Relaxed surfaces of TaNbS6 (P-1)

Miller indices refer to the conventional cell with roughly a = 5.0 Å, b = 6.7 Å, c = 9.2 Å, alpha = 90.0°, beta = 97.2°, gamma = 90.0°. A slab's termination, or an adsorbate's site, needn't be the most stable one. Unless it was free, the lattice is the bulk crystal's, which may come from another functional.

A (001) slab (4 Nb, 24 S and 4 Ta atoms), relaxed in r2SCAN+rVV10:
32
Lattice="4.9779 0 0 0.0047 6.7474 0 0 0 30.2681" pbc="T T F"
S 2.142 4.258 7.476
S 4.161 4.255 7.46
S 4.17 0.85 7.734
S 2.152 0.851 7.724
Ta 3.159 2.729 9.163
Nb 3.162 5.746 9.236
S 0.67 2.63 10.001
S 0.673 5.85 10.185
S 3.157 0.922 10.964
S 3.163 4.146 11.152
Nb 0.667 1.025 11.911
Ta 0.674 4.046 11.991
S 1.684 5.929 13.419
S 4.645 5.925 13.429
S 1.71 2.507 13.647
S 4.67 2.515 13.707
S 0.978 4.292 16.621
S 2.996 4.284 16.561
S 1.004 0.871 16.849
S 3.021 0.874 16.839
Ta 2.014 2.753 18.277
Nb 2.021 5.774 18.357
S 4.503 2.653 19.116
S 4.509 5.878 19.305
S 2.015 0.949 20.083
S 2.018 4.169 20.267
Nb 4.504 1.053 21.032
Ta 4.507 4.07 21.105
S 0.536 5.949 22.544
S 3.496 5.95 22.534
S 0.546 2.542 22.792
S 3.505 2.544 22.809

A (001) slab (6 Nb, 36 S and 6 Ta atoms), relaxed in r2SCAN+rVV10 with the first 16 atoms held:
48
Lattice="4.9779 0 0 0.0047 6.7474 0 0 0 39.3759" pbc="T T F"
S 0.976 4.292 16.618
S 2.995 4.285 16.558
S 1.001 0.871 16.845
S 3.019 0.875 16.835
Ta 2.012 2.754 18.273
Nb 2.019 5.775 18.352
S 4.501 2.655 19.112
S 4.507 5.877 19.299
S 2.012 0.949 20.077
S 2.018 4.17 20.264
Nb 4.5 1.051 21.023
Ta 4.506 4.072 21.103
S 0.54 5.954 22.531
S 3.499 5.951 22.541
S 0.564 2.533 22.758
S 3.523 2.541 22.818
S 2.142 4.258 7.476
S 4.161 4.255 7.46
S 4.17 0.85 7.734
S 2.152 0.851 7.724
Ta 3.159 2.729 9.163
Nb 3.162 5.746 9.236
S 0.67 2.63 10.001
S 0.673 5.85 10.185
S 3.157 0.922 10.964
S 3.163 4.146 11.152
Nb 0.667 1.025 11.911
Ta 0.674 4.046 11.991
S 1.684 5.929 13.419
S 4.645 5.925 13.429
S 1.71 2.507 13.647
S 4.67 2.515 13.707
S 1.849 4.31 25.669
S 4.809 4.318 25.729
S 1.874 0.9 25.947
S 4.834 0.897 25.957
Ta 0.867 2.779 27.385
Nb 0.874 5.8 27.465
S 3.356 2.679 28.224
S 3.362 5.904 28.412
S 0.868 0.975 29.191
S 0.871 4.195 29.375
Nb 3.357 1.079 30.14
Ta 3.36 4.096 30.213
S 2.349 5.976 31.642
S 4.367 5.975 31.652
S 2.358 2.57 31.916
S 4.377 2.568 31.9
